Relaxed structures: TaNb2

In TaNb2, every Nb atom was replaced by Ti, Zr or W. Each began in the structure of TaNb2, and the atoms and the lattice relaxed within its symmetry.

TaNb2 (Cmmm), relaxed in r2SCAN+D3(BJ):
{"group": "Cmmm", "cell": {"a": 4.649, "b": 13.933, "c": 3.287}, "sites": [["Nb", "2a", 0, 0, 0], ["Nb", "2c", 0, 0.5, 0.5], ["Nb", "4j", 0, 0.1645, 0.5], ["Ta", "4i", 0, 0.3307, 0]]}

TaTi2 (Cmmm), unstable to distortion according to a learned potential, relaxed in r2SCAN+D3(BJ):
{"group": "Cmmm", "cell": {"a": 4.561, "b": 13.534, "c": 3.3}, "sites": [["Ta", "4i", 0, 0.335, 0], ["Ti", "2a", 0, 0, 0], ["Ti", "2c", 0, 0.5, 0.5], ["Ti", "4j", 0, 0.1697, 0.5]]}

TaZr2 (Cmmm), unstable to distortion according to a learned potential, relaxed in PBEsol:
{"group": "Cmmm", "cell": {"a": 4.882, "b": 14.595, "c": 3.414}, "sites": [["Ta", "4i", 0, 0.3365, 0], ["Zr", "2a", 0, 0, 0], ["Zr", "2c", 0, 0.5, 0.5], ["Zr", "4j", 0, 0.174, 0.5]]}

TaZr2 (Cmmm), unstable to distortion according to a learned potential, relaxed in r2SCAN+D3(BJ):
{"group": "Cmmm", "cell": {"a": 4.909, "b": 14.646, "c": 3.456}, "sites": [["Ta", "4i", 0, 0.3384, 0], ["Zr", "2a", 0, 0, 0], ["Zr", "2c", 0, 0.5, 0.5], ["Zr", "4j", 0, 0.1748, 0.5]]}

TaW2 (Cmmm), relaxed in r2SCAN+D3(BJ):
{"group": "Cmmm", "cell": {"a": 4.516, "b": 13.542, "c": 3.194}, "sites": [["Ta", "4i", 0, 0.3335, 0], ["W", "2a", 0, 0, 0], ["W", "2c", 0, 0.5, 0.5], ["W", "4j", 0, 0.1642, 0.5]]}

TaZr2 (Cmmm), held on the lattice of TaNb2, relaxed in r2SCAN:
{"group": "Cmmm", "cell": {"a": 4.673, "b": 14.014, "c": 3.306}, "sites": [["Ta", "4i", 0, 0.336, 0], ["Zr", "2a", 0, 0, 0], ["Zr", "2c", 0, 0.5, 0.5], ["Zr", "4j", 0, 0.1719, 0.5]]}

TaZr2 (Cmmm), held on the lattice of TaNb2, relaxed in PBEsol:
{"group": "Cmmm", "cell": {"a": 4.636, "b": 13.888, "c": 3.275}, "sites": [["Ta", "4i", 0, 0.3343, 0], ["Zr", "2a", 0, 0, 0], ["Zr", "2c", 0, 0.5, 0.5], ["Zr", "4j", 0, 0.1707, 0.5]]}

TaZr2 (Cmmm), held on the lattice of TaNb2, relaxed in r2SCAN+D3(BJ):
{"group": "Cmmm", "cell": {"a": 4.649, "b": 13.933, "c": 3.287}, "sites": [["Ta", "4i", 0, 0.3357, 0], ["Zr", "2a", 0, 0, 0], ["Zr", "2c", 0, 0.5, 0.5], ["Zr", "4j", 0, 0.1716, 0.5]]}
